Relaxed structures from a DFT study of gaseous Ga(GeH3)Cl2; name: dichloro(germyl)gallium

They can include metastable forms and fragments. An ion may have rearranged or come apart. Learned potentials proposed many of the starting structures.

The neutral form of Ga(GeH3)Cl2 (2 Cl, 1 Ga, 1 Ge and 3 H atoms, singlet), relaxed in ωB97X-D3(BJ):
7
pbc="F F F"
Ga 0.793 -0.342 -0.911
Ge -0.738 0.319 0.822
H 0.07 0.656 2.078
H -1.531 1.549 0.376
H -1.691 -0.839 1.129
Cl 1.381 0.924 -2.527
Cl 1.716 -2.267 -0.968

The cation of Ga(GeH3)Cl2 (2 Cl, 1 Ga, 1 Ge and 3 H atoms, charge +1, doublet), relaxed in ωB97X-D3(BJ):
7
pbc="F F F"
Ga 0.925 -0.423 -1.041
Ge -0.821 0.349 0.882
H 0.274 0.855 1.812
H -1.615 1.378 0.097
H -1.475 -0.982 1.211
Cl 1.429 1.274 -2.112
Cl 1.283 -2.45 -0.848

The anion of Ga(GeH3)Cl2 (2 Cl, 1 Ga, 1 Ge and 3 H atoms, charge -1, doublet), relaxed in ωB97X-D3(BJ):
7
pbc="F F F"
Ga 0.459 0.282 1.435
Ge -0.377 -0.658 -0.689
H 0.445 -1.882 -1.178
H -1.826 -1.209 -0.582
H -0.421 0.291 -1.919
Cl -0.823 2.095 1.902
Cl 2.543 1.081 1.03

The neutral form of Ga(GeH3)Cl (1 Cl, 1 Ga, 1 Ge and 3 H atoms, doublet), relaxed in ωB97X-D3(BJ):
6
pbc="F F F"
Ga -0.361 -0.559 -1.684
Ge 0.488 -0.103 0.608
H -0.636 -0.381 1.616
H 1.692 -0.994 0.933
H 0.907 1.371 0.698
Cl -2.091 0.666 -2.17

The cation of Ga(GeH3)Cl (1 Cl, 1 Ga, 1 Ge and 3 H atoms, charge +1, singlet), relaxed in ωB97X-D3(BJ):
6
pbc="F F F"
Ga 0.463 -1.58 -2.339
Ge 0.012 0.351 0.696
H -1.046 -0.082 1.691
H 1.143 -0.663 0.501
H 0.47 1.796 0.726
Cl -1.043 0.178 -1.276

The anion of Ga(GeH3)Cl (1 Cl, 1 Ga, 1 Ge and 3 H atoms, charge -1, singlet), relaxed in ωB97X-D3(BJ):
6
pbc="F F F"
Ga -0.325 -0.835 -1.933
Ge 0.434 -0.132 0.472
H -0.615 -0.338 1.618
H 1.684 -0.868 1.087
H 0.841 1.366 0.68
Cl -2.019 0.807 -1.924
